Relaxed structures from a DFT study of the gas-phase oxidative addition RhCl(PF3)2 + CH3OH → RhH(CH3O)Cl(PF3)2

They can include metastable forms and fragments. Learned potentials proposed many of the starting structures.

A free molecule (1 C, 1 Cl, 6 F, 4 H, 1 O, 2 P and 1 Rh atoms, singlet), relaxed in ωB97X-D3(BJ):
16
pbc="F F F"
Rh 0.224 -0.043 0.234
C 0.659 -0.455 -2.67
H 1.329 -1.32 -2.534
H 1.287 0.449 -2.75
H 0.104 -0.58 -3.617
O -0.284 -0.346 -1.624
Cl 2.476 -0.532 0.005
F 1.232 -1.484 2.9
P 0.764 -0.12 2.343
F 1.891 0.798 2.862
F -0.329 0.218 3.401
F -2.866 -0.742 -0.208
P -1.917 0.387 0.245
F -2.618 0.812 1.564
F -2.382 1.535 -0.672
H 0.43 1.422 0.524
